Relaxed point defects in Ga2SiTe (I-42d)

Each is one defect in a periodic cell, named by the atoms that it adds and removes. Nearby atoms may have rearranged, and its site needn't be the most stable one. Unless it was free, the lattice is the bulk crystal's, which may come from another functional.

One interstitial O atom (Ga32OSi16Te16), relaxed in r2SCAN with the lattice free:
65
Lattice="-11.8526 0.035 0.0425 0.035 -11.8358 -0.0355 -11.8601 -11.7653 11.8833" pbc="T T T"
Te -2.925 -8.888 -0.002
Si -11.775 -5.923 0.037
Si -5.884 -5.907 0.011
Te -8.846 -8.862 0.055
Te -8.839 -2.914 0.061
Si -11.825 0.021 0.052
Si -6.058 -11.707 0.207
Ga -10.677 -10.301 1.516
Ga -13.024 -7.345 1.518
Ga -7.078 -7.344 1.528
Ga -10.64 -4.396 1.506
Ga -4.754 -4.374 1.473
Ga -13.011 -1.453 1.528
Ga -4.738 -10.253 1.555
Ga -7.233 -13.167 1.673
Si -5.908 -14.736 2.944
Te -2.943 -11.836 2.919
Si -11.854 -8.823 3.004
Si -5.911 -8.8 3.035
Te -8.876 -5.881 2.998
Te -2.97 -5.892 2.958
Si -11.84 -2.937 3.008
Te -8.978 -11.744 3.111
Ga -13.293 -15.942 4.446
Ga -7.357 -15.937 4.44
Ga -16.255 -13.569 4.473
Ga -10.375 -13.599 4.505
Ga -13.336 -10.03 4.461
Ga -7.389 -9.984 4.512
Ga -10.361 -7.658 4.488
Ga -16.272 -7.609 4.53
Si -14.759 -14.752 5.939
Si -8.848 -14.771 5.939
Te -11.827 -11.788 5.946
Te -17.758 -11.782 5.965
Si -14.793 -8.838 5.967
Si -8.879 -8.816 5.988
Te -17.772 -5.865 5.991
Te -11.848 -5.882 5.973
Ga -7.657 -19.181 7.437
Ga -15.932 -16.272 7.385
Ga -10.03 -16.244 7.422
Ga -13.561 -13.263 7.399
Ga -7.684 -13.274 7.416
Ga -16.009 -10.3 7.436
Ga -10.048 -10.324 7.448
Ga -13.612 -7.378 7.46
Te -17.74 -14.834 8.822
Si -14.76 -17.729 8.899
Te -11.802 -14.75 8.904
Si -14.729 -11.755 8.859
Te -11.826 -8.84 8.945
Si -20.709 -17.675 8.962
Si -20.713 -11.767 8.964
Te -17.765 -8.813 8.961
Ga -15.979 -13.294 10.143
Ga -16.256 -18.864 10.407
Ga -13.23 -16.595 10.357
Ga -19.234 -16.487 10.438
Ga -13.315 -10.601 10.425
Ga -22.163 -18.874 10.452
Ga -22.194 -12.936 10.456
Ga -19.291 -10.541 10.469
O -17.091 -12.848 11.483
Te -14.659 -14.871 11.871
